Relaxed structures from a DFT study of these cases:
- an O vacancy with added H near the interface of amorphous Al2O3 on bixbyite In2O3(001)
- an O vacancy near the interface of amorphous Al2O3 on bixbyite In2O3(001)

They can include metastable forms and reference structures, such as a clean host or a free molecule. Learned potentials proposed many of the starting structures, and made any amorphous part.

A periodic cell (Al44HIn48O137, charge +2, net moment 1 μB), relaxed in r2SCAN:
230
Lattice="10.1571 0 0 0 10.1571 0 0 0 26.5713" pbc="T T T"
O 6.501 4.033 0.128
O 1.984 4.54 0.268
O 3.889 9.483 0.351
In 2.698 7.772 0.924
In 0.095 4.987 1.032
In 0.23 9.831 1.038
In 7.894 2.704 1.09
In 7.599 7.762 1.115
In 5.308 0.581 1.229
In 2.721 2.797 1.212
In 5.348 5.438 1.237
O 9.333 1.242 2.079
O 1.21 6.437 2.135
O 6.313 9.102 2.134
O 4.214 4.046 2.242
O 4.014 6.808 2.346
O 1.733 9.171 2.418
O 8.768 4.141 2.463
O 6.796 6.347 2.517
O 9.082 8.66 2.458
O 3.682 1.341 2.553
O 6.524 1.747 2.62
O 1.412 3.627 2.686
In 7.841 0.124 3.282
In 2.666 5.253 3.287
In 9.997 2.675 3.629
In 0.496 7.769 3.617
In 4.933 2.671 3.738
In 5.526 7.767 3.651
In 2.675 0.157 3.974
In 7.815 5.234 4.017
O 8.758 1.267 4.846
O 1.353 1.702 4.821
O 6.46 3.682 4.807
O 9.133 6.813 4.789
O 4.029 8.73 4.821
O 6.812 9.207 4.845
O 3.673 4.138 4.927
O 1.75 6.351 4.882
O 9.233 4.035 5.239
O 6.338 6.452 5.235
O 1.272 9.109 5.223
O 4.105 1.34 5.304
In 0.142 0.499 6.179
In 2.673 2.722 6.184
In 7.816 2.698 6.166
In 5.245 4.891 6.181
In 0.172 5.59 6.192
In 2.67 7.772 6.2
In 7.795 7.792 6.16
In 5.263 9.98 6.185
O 6.389 1.363 7.164
O 1.28 4.064 7.218
O 4.092 6.377 7.169
O 9.204 9.129 7.185
O 6.832 4.164 7.514
O 8.752 6.372 7.547
O 1.688 1.298 7.557
O 9.103 1.739 7.644
O 6.443 8.751 7.597
O 1.354 6.839 7.659
O 3.693 9.163 7.697
O 4 3.604 7.78
In 7.775 0.159 8.405
In 2.664 5.267 8.448
In 4.957 7.671 8.614
In 0.468 2.73 8.745
In 5.744 2.74 8.7
In 9.947 7.783 8.751
In 2.534 0.135 9.04
H 3.534 2.511 9.001
In 7.798 5.263 9.081
O 3.834 1.839 9.685
O 6.425 6.822 9.839
O 9.096 3.66 9.878
O 3.647 6.537 9.948
O 1.375 8.745 9.922
O 8.745 9.218 9.947
O 6.702 1.26 9.952
O 1.714 4.144 10.004
O 6.371 4.073 10.287
O 9.204 6.444 10.334
O 1.221 1.361 10.352
In 7.764 2.718 11.308
In 0.097 4.869 11.332
In 5.239 5.605 11.294
In 7.739 7.778 11.305
In 5.194 0.529 11.401
In 2.591 2.682 11.419
In 2.575 7.746 11.378
In 0.094 10.011 11.353
O 4.1 4.029 12.141
O 6.238 9.094 12.207
O 9.138 1.373 12.385
O 1.186 6.417 12.375
O 6.393 1.809 12.64
O 6.776 6.36 12.608
O 8.71 4.118 12.651
O 3.998 6.864 12.676
O 9.077 8.766 12.667
O 1.669 9.192 12.667
O 3.608 1.295 12.775
O 1.297 3.654 12.779
In 2.696 5.255 13.419
In 7.649 0.12 13.472
In 4.911 2.733 13.898
In 0.366 7.725 13.87
In 9.943 2.721 13.97
In 5.48 7.71 13.975
In 7.833 5.299 14.181
In 2.535 0.054 14.323
O 3.756 4.193 14.809
O 8.872 6.975 14.884
O 6.957 8.93 14.884
O 4.146 9.036 14.986
O 1.04 1.412 15.079
O 6.686 3.555 15.099
O 8.658 1.122 15.205
O 5.799 1.205 15.18
O 2.14 6.3 15.247
O 9.306 4.17 15.349
O 6.047 6.101 15.253
O 1.085 8.922 15.446
Al 7.228 1.988 15.808
Al 7.985 8.075 15.981
Al 4.769 0.118 16.097
Al 10.125 0.172 16.119
O 3.33 1.159 16.22
Al 6.035 4.725 16.309
Al 3.047 4.899 16.307
O 1.572 3.864 16.404
Al 1.909 2.093 16.743
Al 0.026 4.759 16.748
Al 1.682 7.265 16.714
O 9.122 9.062 16.938
O 4.614 4.07 17.117
O 0.104 6.494 17.193
O 7.475 4.856 17.408
O 7.045 7.571 17.36
O 0.63 1.075 17.541
O 7.281 2.053 17.559
O 2.846 6.096 17.649
O 5.574 9.879 17.579
O 1.462 8.493 18.026
O 9.762 3.92 18.336
Al 7.593 6.303 18.424
Al 9.864 8.136 18.385
O 2.447 2.782 18.459
Al 8.002 3.438 18.451
Al 4.17 3.194 18.582
Al 5.85 8.278 18.594
Al 6.499 0.8 18.727
O 4.134 7.984 18.974
Al 0.758 0.705 19.291
O 5 1.795 19.372
Al 1.1 3.586 19.379
Al 3.368 6.217 19.415
O 6.206 6.586 19.41
Al 2.597 8.712 19.366
O 8.906 6.947 19.457
O 6.817 9.396 19.603
O 9.742 9.535 19.616
O 6.922 3.909 19.73
O 4.29 4.562 19.666
O 2.459 0.267 19.764
O 7.715 1.45 20.02
O 0.31 2.191 20.187
O 1.892 4.866 20.285
O 2.101 7.315 20.302
Al 5.947 5.314 20.615
Al 8.235 9.836 20.667
Al 3.942 1.01 20.78
Al 6.505 2.566 20.928
O 4.295 6.266 21.22
Al 8.578 6.783 21.269
Al 3.7 4.242 21.439
O 3.112 2.478 21.516
Al 9.293 2.273 21.594
O 5.553 1.222 21.733
O 7.317 5.678 21.746
Al 1.669 6.168 21.653
O 5.458 3.943 21.802
O 7.908 8.373 21.802
O 3.749 9.497 21.772
O 9.176 0.539 22.02
O 10.062 6.116 22.014
O 7.78 2.953 22.106
Al 4.004 7.723 22.202
O 0.174 3.391 22.531
O 2.522 4.678 22.731
Al 1.854 2.855 22.833
O 1.503 0.973 22.945
O 2.413 7.355 22.866
Al 6.952 4.237 23.089
Al 2.946 10.154 23.204
Al 6.957 8.295 23.344
Al 0.018 0.074 23.397
Al 9.967 4.958 23.414
Al 5.746 1.187 23.479
O 5.233 7.741 23.497
O 0.127 8.57 23.954
O 6.915 10.022 23.981
O 4.122 0.926 24.124
O 6.186 2.729 24.167
O 8.444 4.667 24.179
O 6.133 5.39 24.177
O 7.962 7.374 24.438
Al 1.77 7.711 24.537
O 1.698 3.14 24.618
O 0.866 5.878 24.576
O 2.506 9.358 24.663
O 9.512 1.053 24.784
Al 4.849 6.377 24.887
Al 2.351 4.869 25.137
O 4.133 4.604 25.337
Al 7.504 5.794 25.259
Al 7.943 0.354 25.368
Al 9.464 7.772 25.387
O 3.154 6.828 25.451
Al 0.491 2.247 25.568
Al 5.293 3.284 25.57
Al 3.247 0.479 25.745
O 6.038 6.751 26.294
O 0.889 8.079 26.335
O 8.625 9.148 26.305
O 4.245 2.017 26.436
O 1.614 1.173 26.538
O 6.969 1.172 26.522
O 8.805 6.342 26.543
O 9.62 3.23 26.554

A periodic cell (Al44HIn48O137, charge +2, net moment 1 μB), relaxed in r2SCAN:
230
Lattice="10.1571 0 0 0 10.1571 0 0 0 26.5713" pbc="T T T"
O 6.506 4.024 0.121
O 1.977 4.538 0.262
O 3.882 9.473 0.349
In 2.688 7.762 0.912
In 0.084 4.976 1.021
In 0.224 9.825 1.023
In 7.89 2.695 1.09
In 7.589 7.752 1.103
In 5.302 0.573 1.227
In 2.71 2.786 1.194
In 5.335 5.424 1.212
O 9.335 1.235 2.079
O 1.195 6.428 2.121
O 6.31 9.094 2.128
O 4.206 4.032 2.219
O 4.001 6.789 2.324
O 9.071 8.651 2.441
O 1.717 9.159 2.408
O 3.675 1.34 2.543
O 8.762 4.131 2.465
O 6.786 6.329 2.506
O 6.515 1.738 2.622
O 1.4 3.602 2.675
In 7.848 0.121 3.268
In 2.653 5.231 3.255
In 9.985 2.669 3.642
In 5.521 7.74 3.624
In 0.468 7.755 3.601
In 4.923 2.683 3.73
In 2.656 0.157 3.947
In 7.797 5.216 4.017
O 1.346 1.697 4.842
O 6.447 3.674 4.819
O 1.712 6.312 4.846
O 9.112 6.803 4.788
O 4.035 8.727 4.769
O 6.843 9.173 4.824
O 8.738 1.265 4.852
O 3.666 4.156 4.908
O 9.214 4.026 5.246
O 6.319 6.439 5.237
O 1.267 9.099 5.214
O 4.089 1.34 5.288
In 2.669 7.7 6.108
In 5.339 10.011 6.082
In 0.125 0.489 6.184
In 2.675 2.744 6.19
In 7.797 2.703 6.204
In 5.237 4.884 6.213
In 0.146 5.579 6.195
In 7.769 7.763 6.176
H 2.944 10.105 6.971
O 6.368 1.362 7.178
O 1.269 4.059 7.213
O 4.101 6.471 7.184
O 9.154 9.121 7.18
O 3.494 9.416 7.409
O 1.743 1.257 7.574
O 9.135 1.729 7.637
O 6.803 4.123 7.554
O 8.736 6.365 7.55
O 1.355 6.837 7.631
O 6.34 8.774 7.598
O 4.02 3.678 7.704
In 7.768 0.181 8.416
In 2.671 5.263 8.439
In 0.492 2.732 8.747
In 4.976 7.667 8.699
In 9.955 7.784 8.745
In 5.583 2.701 8.76
In 7.798 5.226 9.085
In 2.577 0.222 9.211
O 6.794 1.299 9.949
O 9.122 3.67 9.873
O 6.462 6.796 9.853
O 1.395 8.764 9.908
O 8.757 9.214 9.938
O 4.014 1.599 9.959
O 1.741 4.149 9.997
O 3.653 6.517 9.951
O 6.354 4.059 10.3
O 9.224 6.446 10.326
O 1.199 1.407 10.381
In 7.79 2.733 11.3
In 0.125 4.873 11.324
In 5.267 5.597 11.322
In 7.753 7.785 11.305
In 5.237 0.617 11.404
In 2.665 2.693 11.391
In 2.58 7.746 11.376
In 0.087 10.02 11.36
O 4.126 4.04 12.17
O 6.217 9.132 12.168
O 9.15 1.381 12.395
O 1.197 6.426 12.379
O 8.733 4.137 12.646
O 6.791 6.387 12.622
O 6.427 1.849 12.667
O 4.008 6.87 12.674
O 9.075 8.775 12.669
O 1.678 9.205 12.654
O 3.623 1.307 12.844
O 1.33 3.653 12.759
In 2.704 5.256 13.424
In 7.647 0.139 13.471
In 4.913 2.734 13.93
In 0.375 7.736 13.869
In 9.971 2.733 13.959
In 5.478 7.72 13.979
In 7.848 5.304 14.184
In 2.547 0.071 14.32
O 3.775 4.218 14.823
O 8.888 6.979 14.889
O 6.967 8.929 14.866
O 4.148 9.037 15.002
O 1.051 1.426 15.086
O 6.698 3.56 15.109
O 8.67 1.123 15.208
O 5.817 1.204 15.194
O 2.146 6.309 15.25
O 9.322 4.171 15.348
O 6.062 6.11 15.255
O 1.092 8.937 15.439
Al 7.246 1.994 15.812
Al 7.991 8.081 15.974
Al 4.773 0.126 16.105
Al 10.13 0.183 16.116
O 3.344 1.175 16.234
Al 6.042 4.733 16.309
Al 3.057 4.911 16.315
O 1.584 3.874 16.412
Al 1.915 2.1 16.745
Al 1.692 7.273 16.715
Al 0.036 4.765 16.75
O 9.129 9.066 16.934
O 4.626 4.077 17.124
O 0.115 6.5 17.199
O 7.485 4.862 17.407
O 7.051 7.58 17.357
O 0.634 1.081 17.542
O 7.296 2.056 17.564
O 5.582 9.883 17.584
O 2.861 6.108 17.653
O 1.468 8.503 18.023
O 9.771 3.927 18.339
Al 8.01 3.446 18.449
Al 7.597 6.311 18.419
Al 9.869 8.138 18.379
O 2.453 2.785 18.466
Al 4.176 3.196 18.581
Al 5.856 8.284 18.591
Al 6.51 0.803 18.728
O 4.141 7.996 18.98
Al 0.761 0.706 19.288
O 5.008 1.799 19.375
Al 1.105 3.585 19.384
Al 3.395 6.231 19.414
O 6.204 6.584 19.402
Al 2.598 8.715 19.366
O 8.907 6.95 19.454
O 6.824 9.396 19.603
O 9.747 9.534 19.616
O 6.926 3.908 19.728
O 4.293 4.565 19.666
O 2.462 0.269 19.765
O 7.721 1.448 20.025
O 0.311 2.189 20.187
O 1.897 4.851 20.308
O 2.105 7.309 20.291
Al 5.949 5.311 20.61
Al 8.24 9.834 20.665
Al 3.943 1.01 20.777
Al 6.504 2.563 20.924
O 4.3 6.27 21.216
Al 8.578 6.782 21.264
Al 3.694 4.241 21.436
O 3.113 2.474 21.518
Al 9.291 2.27 21.59
Al 1.668 6.167 21.645
O 5.553 1.218 21.73
O 7.317 5.678 21.742
O 5.457 3.941 21.798
O 7.91 8.371 21.8
O 3.749 9.494 21.769
O 9.176 0.537 22.02
O 10.061 6.114 22.009
O 7.779 2.951 22.103
Al 4.005 7.723 22.198
O 0.175 3.388 22.53
O 2.534 4.674 22.749
Al 1.855 2.852 22.834
O 1.502 0.97 22.946
O 2.41 7.354 22.856
Al 6.948 4.233 23.082
Al 2.944 10.151 23.198
Al 6.956 8.29 23.339
Al 0.017 0.069 23.394
Al 9.962 4.955 23.407
Al 5.744 1.181 23.474
O 5.231 7.738 23.495
O 0.124 8.565 23.947
O 6.911 10.016 23.978
O 4.121 0.918 24.12
O 6.184 2.722 24.164
O 8.44 4.661 24.173
O 6.127 5.382 24.172
O 7.96 7.365 24.431
Al 1.765 7.705 24.526
O 1.699 3.134 24.619
O 0.858 5.876 24.572
O 2.506 9.349 24.656
O 9.509 1.045 24.782
Al 4.847 6.375 24.879
Al 2.352 4.867 25.128
Al 7.5 5.785 25.251
Al 7.938 0.347 25.364
O 4.137 4.599 25.359
O 3.148 6.818 25.436
Al 9.462 7.761 25.377
Al 0.486 2.24 25.56
Al 5.294 3.273 25.569
Al 3.247 0.468 25.738
O 6.036 6.749 26.286
O 0.885 8.073 26.325
O 8.621 9.139 26.296
O 4.245 2.005 26.43
O 1.61 1.163 26.529
O 6.968 1.161 26.524
O 9.614 3.218 26.549
O 8.8 6.333 26.537

A periodic cell (Al44HIn48O137, charge +2, net moment 1 μB), relaxed in r2SCAN:
230
Lattice="10.1571 0 0 0 10.1571 0 0 0 26.5713" pbc="T T T"
O 6.499 4.039 0.12
O 1.977 4.546 0.265
O 3.885 9.484 0.342
In 2.694 7.773 0.916
In 0.088 4.986 1.034
In 0.224 9.835 1.03
In 7.888 2.706 1.082
In 7.594 7.763 1.113
In 5.303 0.582 1.22
In 2.709 2.8 1.205
In 5.336 5.44 1.225
O 9.326 1.244 2.075
O 1.204 6.437 2.135
O 6.306 9.102 2.128
O 4.205 4.048 2.228
O 4.005 6.808 2.338
O 1.727 9.168 2.404
O 3.674 1.344 2.535
O 8.755 4.141 2.459
O 6.785 6.344 2.514
O 9.076 8.662 2.452
O 6.517 1.75 2.61
O 1.395 3.629 2.681
In 7.835 0.127 3.274
In 2.657 5.251 3.284
In 9.979 2.675 3.631
In 0.489 7.769 3.609
In 5.519 7.759 3.644
In 4.926 2.679 3.721
In 2.672 0.149 3.951
In 7.789 5.221 4.013
O 8.738 1.268 4.849
O 1.344 1.686 4.798
O 6.444 3.674 4.811
O 9.118 6.808 4.772
O 4.026 8.722 4.813
O 6.812 9.196 4.831
O 3.66 4.147 4.915
O 1.743 6.349 4.888
O 9.197 4.029 5.236
O 6.321 6.444 5.246
O 1.268 9.104 5.208
O 4.108 1.327 5.265
In 0.137 0.494 6.167
In 2.679 2.684 6.156
In 7.781 2.692 6.192
In 5.242 4.873 6.202
In 0.138 5.586 6.167
In 2.662 7.782 6.196
In 7.798 7.79 6.151
In 5.276 9.986 6.157
O 6.351 1.355 7.185
O 1.23 4.019 7.157
O 4.106 6.408 7.236
O 9.218 9.117 7.18
O 1.695 1.289 7.539
O 8.732 6.363 7.546
O 9.109 1.733 7.625
O 6.786 4.11 7.556
O 1.346 6.811 7.642
O 6.475 8.763 7.579
O 4.01 3.607 7.674
O 3.693 9.175 7.667
In 2.641 5.178 8.27
In 7.79 0.18 8.396
In 4.983 7.758 8.605
In 0.474 2.713 8.731
In 9.957 7.774 8.749
In 5.576 2.673 8.758
In 2.586 0.189 9.041
In 7.767 5.233 9.065
O 4.005 1.544 9.943
O 9.127 3.68 9.862
O 6.314 6.817 9.871
O 1.418 8.753 9.906
O 8.759 9.21 9.932
O 6.801 1.286 9.952
O 1.751 4.157 9.984
O 3.458 6.146 10.119
O 1.216 1.377 10.329
O 6.37 4.054 10.299
O 9.154 6.443 10.322
H 2.9 5.424 10.501
In 7.803 2.72 11.288
In 0.105 4.886 11.315
In 7.725 7.81 11.288
In 0.098 10.019 11.333
In 5.234 0.616 11.403
In 2.648 2.637 11.375
In 5.326 5.552 11.386
In 2.634 7.846 11.411
O 4.101 4.023 12.155
O 6.217 9.14 12.18
O 1.218 6.449 12.342
O 9.165 1.382 12.383
O 8.73 4.136 12.644
O 6.821 6.399 12.631
O 6.429 1.855 12.664
O 1.325 3.653 12.733
O 4.031 6.874 12.67
O 9.074 8.779 12.652
O 1.657 9.235 12.682
O 3.622 1.302 12.85
In 2.689 5.259 13.417
In 7.661 0.143 13.465
In 4.909 2.732 13.93
In 0.372 7.745 13.856
In 9.973 2.736 13.952
In 5.486 7.733 13.992
In 7.862 5.306 14.194
In 2.544 0.082 14.341
O 3.779 4.234 14.811
O 8.893 6.991 14.888
O 6.975 8.942 14.869
O 4.147 9.04 15.012
O 1.048 1.436 15.092
O 6.7 3.565 15.108
O 8.67 1.131 15.202
O 5.811 1.211 15.197
O 6.067 6.112 15.25
O 2.135 6.317 15.236
O 9.332 4.179 15.343
O 1.088 8.937 15.445
Al 7.244 1.997 15.811
Al 7.997 8.09 15.978
Al 4.773 0.132 16.112
Al 10.129 0.19 16.122
O 3.34 1.18 16.236
Al 6.044 4.738 16.308
Al 3.058 4.92 16.308
O 1.589 3.882 16.407
Al 0.041 4.774 16.75
Al 1.685 7.288 16.705
Al 1.913 2.11 16.751
O 9.128 9.076 16.941
O 4.623 4.083 17.117
O 0.114 6.508 17.196
O 7.487 4.869 17.405
O 7.05 7.585 17.355
O 0.634 1.089 17.545
O 7.297 2.061 17.562
O 2.858 6.12 17.641
O 5.583 9.889 17.587
O 1.469 8.511 18.024
O 9.772 3.932 18.334
Al 8.011 3.452 18.449
Al 7.6 6.317 18.419
Al 9.872 8.147 18.386
O 2.453 2.794 18.464
Al 4.177 3.204 18.58
Al 5.856 8.288 18.596
Al 6.511 0.81 18.731
O 4.14 7.998 18.978
Al 0.762 0.715 19.293
O 5.008 1.807 19.372
Al 1.105 3.595 19.382
Al 3.374 6.231 19.412
O 6.211 6.594 19.404
Al 2.602 8.724 19.366
O 8.911 6.958 19.455
O 6.826 9.403 19.605
O 9.749 9.543 19.619
O 6.927 3.917 19.726
O 4.294 4.574 19.662
O 2.464 0.279 19.763
O 7.721 1.457 20.025
O 0.312 2.2 20.187
O 1.897 4.877 20.284
O 2.103 7.325 20.297
Al 5.95 5.322 20.61
Al 8.241 9.842 20.669
Al 3.945 1.02 20.778
Al 6.506 2.574 20.925
O 4.297 6.275 21.217
Al 8.579 6.79 21.266
Al 3.7 4.253 21.435
O 3.113 2.488 21.512
Al 9.291 2.279 21.592
Al 1.67 6.177 21.649
O 5.553 1.229 21.73
O 7.318 5.686 21.742
O 5.46 3.951 21.796
O 7.911 8.378 21.802
O 3.75 9.504 21.768
O 9.178 0.546 22.021
O 10.062 6.122 22.01
O 7.779 2.96 22.104
Al 4.005 7.731 22.198
O 0.174 3.398 22.527
O 2.524 4.686 22.729
Al 1.854 2.863 22.83
O 1.503 0.981 22.941
O 2.412 7.364 22.861
Al 6.95 4.243 23.086
Al 2.945 0.002 23.199
Al 6.957 8.299 23.342
Al 0.02 0.079 23.396
Al 9.964 4.965 23.41
Al 5.745 1.191 23.476
O 5.231 7.748 23.494
O 0.122 8.574 23.95
O 6.914 10.026 23.976
O 4.122 0.928 24.119
O 6.181 2.735 24.162
O 8.441 4.671 24.175
O 6.129 5.395 24.173
O 7.96 7.375 24.436
Al 1.766 7.717 24.532
O 1.697 3.146 24.615
O 0.862 5.885 24.571
O 2.5 9.365 24.658
O 9.511 1.056 24.781
Al 4.846 6.384 24.881
Al 2.348 4.877 25.135
O 4.131 4.611 25.34
Al 7.5 5.795 25.258
Al 7.941 0.356 25.363
O 3.15 6.833 25.444
Al 9.461 7.772 25.383
Al 0.487 2.253 25.562
Al 5.288 3.287 25.566
Al 3.244 0.483 25.739
O 6.034 6.757 26.29
O 0.886 8.081 26.329
O 8.621 9.15 26.3
O 4.24 2.021 26.429
O 1.609 1.177 26.532
O 6.964 1.175 26.514
O 9.615 3.233 26.549
O 8.801 6.344 26.542

A periodic cell (Al44HIn48O137, charge +2, net moment 1 μB), relaxed in r2SCAN:
230
Lattice="10.1571 0 0 0 10.1571 0 0 0 26.5713" pbc="T T T"
O 6.501 4.038 0.119
O 1.976 4.551 0.267
O 3.879 9.482 0.348
In 2.688 7.774 0.923
In 0.087 4.984 1.039
In 0.221 9.834 1.039
In 7.885 2.704 1.086
In 7.592 7.762 1.116
In 5.298 0.583 1.225
In 2.709 2.801 1.206
In 5.337 5.438 1.227
O 9.322 1.244 2.079
O 1.198 6.44 2.145
O 6.304 9.102 2.127
O 4.204 4.046 2.226
O 4 6.806 2.339
O 1.721 9.173 2.418
O 3.67 1.346 2.542
O 8.752 4.141 2.463
O 6.783 6.345 2.514
O 9.07 8.664 2.459
O 6.513 1.75 2.613
O 1.391 3.632 2.678
In 7.828 0.129 3.28
In 2.653 5.253 3.283
In 9.977 2.677 3.633
In 0.482 7.776 3.62
In 5.509 7.764 3.64
In 4.921 2.677 3.729
In 2.666 0.166 3.968
In 7.791 5.224 4.018
O 1.342 1.708 4.812
O 6.444 3.677 4.812
O 9.117 6.81 4.784
O 4.018 8.735 4.803
O 6.791 9.206 4.834
O 8.736 1.268 4.851
O 3.66 4.153 4.898
O 1.731 6.353 4.899
O 9.208 4.028 5.242
O 6.314 6.443 5.232
O 1.264 9.112 5.226
O 4.097 1.344 5.289
In 7.763 7.79 6.135
In 0.136 0.507 6.172
In 2.672 2.741 6.169
In 7.782 2.695 6.191
In 5.231 4.875 6.2
In 0.156 5.581 6.177
In 2.675 7.775 6.185
In 5.259 9.985 6.18
O 6.352 1.357 7.189
O 1.27 4.096 7.211
O 4.084 6.401 7.173
O 9.174 9.128 7.162
O 1.697 1.335 7.533
O 6.796 4.117 7.549
O 8.72 6.335 7.517
O 9.117 1.739 7.629
O 6.46 8.751 7.607
O 4.016 3.641 7.697
O 1.371 6.889 7.734
O 3.707 9.176 7.673
In 7.778 0.19 8.404
In 2.697 5.227 8.445
In 4.968 7.68 8.622
In 0.476 2.737 8.732
In 9.816 7.757 8.702
In 5.593 2.696 8.753
In 2.686 0.298 9.001
H 1.942 7.987 8.98
In 7.769 5.224 9.076
O 1.626 8.625 9.671
O 6.444 6.827 9.843
O 4.031 1.635 9.947
O 9.117 3.676 9.875
O 8.84 9.238 9.944
O 6.812 1.288 9.959
O 1.731 4.117 9.992
O 3.655 6.526 9.962
O 1.242 1.306 10.318
O 6.346 4.069 10.295
O 9.195 6.453 10.325
In 7.766 2.754 11.304
In 0.126 4.885 11.313
In 5.254 5.604 11.309
In 7.735 7.797 11.311
In 5.215 0.595 11.389
In 2.659 2.67 11.373
In 2.671 7.775 11.435
In 0.042 10.105 11.397
O 4.111 4.039 12.161
O 6.22 9.132 12.181
O 9.123 1.426 12.419
O 1.212 6.447 12.369
O 8.729 4.161 12.641
O 6.782 6.389 12.62
O 1.653 9.239 12.558
O 6.401 1.848 12.653
O 1.319 3.65 12.737
O 4.023 6.84 12.723
O 9.052 8.808 12.671
O 3.603 1.309 12.842
In 2.692 5.239 13.426
In 7.606 0.156 13.491
In 0.349 7.745 13.845
In 4.902 2.731 13.919
In 9.964 2.762 13.964
In 5.479 7.715 14.002
In 7.831 5.307 14.182
In 2.524 0.089 14.301
O 3.752 4.19 14.824
O 8.88 6.98 14.88
O 6.958 8.927 14.883
O 4.129 9.049 14.979
O 1.044 1.463 15.083
O 6.688 3.557 15.109
O 8.657 1.129 15.211
O 5.814 1.195 15.183
O 6.054 6.1 15.267
O 2.163 6.306 15.267
O 9.302 4.178 15.352
O 1.048 8.999 15.356
Al 7.232 1.995 15.817
Al 7.996 8.08 15.978
Al 4.76 0.123 16.097
Al 10.114 0.198 16.098
O 3.335 1.176 16.227
Al 6.046 4.724 16.321
Al 3.058 4.887 16.32
O 1.569 3.874 16.416
Al 1.907 2.1 16.741
Al 0.017 4.75 16.759
Al 1.702 7.202 16.758
O 9.136 9.065 16.929
O 4.625 4.066 17.127
O 0.103 6.483 17.201
O 7.487 4.854 17.418
O 7.057 7.574 17.36
O 0.629 1.077 17.535
O 7.279 2.054 17.566
O 5.571 9.876 17.577
O 2.855 6.068 17.677
O 1.473 8.486 17.998
O 9.762 3.915 18.348
Al 7.602 6.307 18.425
Al 9.867 8.147 18.376
O 2.447 2.784 18.465
Al 8.003 3.432 18.464
Al 4.171 3.19 18.588
Al 5.853 8.277 18.589
Al 6.496 0.798 18.727
O 4.137 7.981 18.969
Al 0.761 0.712 19.285
O 4.998 1.788 19.374
Al 1.104 3.587 19.388
Al 3.383 6.216 19.434
O 6.207 6.581 19.404
Al 2.598 8.71 19.352
O 8.912 6.955 19.456
O 6.821 9.394 19.599
O 9.75 9.537 19.609
O 6.918 3.905 19.735
O 4.293 4.555 19.676
O 2.459 0.263 19.755
O 7.715 1.449 20.019
O 0.313 2.19 20.191
O 1.895 4.864 20.299
O 2.099 7.316 20.292
Al 5.95 5.31 20.615
Al 8.239 9.836 20.663
Al 3.942 1.006 20.78
Al 6.507 2.563 20.933
O 4.296 6.273 21.217
Al 8.579 6.786 21.267
Al 3.701 4.235 21.447
O 3.112 2.473 21.52
Al 9.297 2.273 21.599
O 5.553 1.219 21.733
O 7.32 5.678 21.743
Al 1.667 6.171 21.651
O 5.461 3.943 21.808
O 7.908 8.374 21.8
O 3.746 9.499 21.771
O 9.177 0.537 22.018
O 10.061 6.117 22.012
O 7.782 2.951 22.108
Al 4.003 7.728 22.202
O 0.176 3.395 22.532
O 2.53 4.677 22.741
Al 1.854 2.856 22.839
O 1.499 0.976 22.947
O 2.41 7.358 22.861
Al 6.95 4.235 23.091
Al 2.941 -0.001 23.202
Al 6.957 8.294 23.343
Al 0.015 0.073 23.399
Al 9.962 4.961 23.414
Al 5.743 1.185 23.48
O 5.231 7.743 23.495
O 0.122 8.569 23.954
O 6.912 10.02 23.98
O 4.119 0.925 24.122
O 6.182 2.728 24.166
O 8.441 4.666 24.179
O 6.129 5.391 24.174
O 7.96 7.371 24.437
Al 1.765 7.711 24.533
O 1.695 3.142 24.622
O 0.861 5.882 24.573
O 2.501 9.358 24.66
O 9.506 1.054 24.782
Al 4.846 6.378 24.884
Al 2.349 4.875 25.136
O 4.131 4.605 25.343
Al 7.499 5.791 25.262
Al 7.938 0.353 25.368
O 3.149 6.828 25.444
Al 9.46 7.769 25.387
Al 0.483 2.248 25.567
Al 5.288 3.282 25.57
Al 3.24 0.479 25.743
O 6.032 6.754 26.291
O 0.884 8.079 26.334
O 8.62 9.148 26.304
O 4.238 2.018 26.432
O 1.605 1.173 26.535
O 6.961 1.172 26.518
O 8.8 6.341 26.545
O 9.614 3.23 26.554
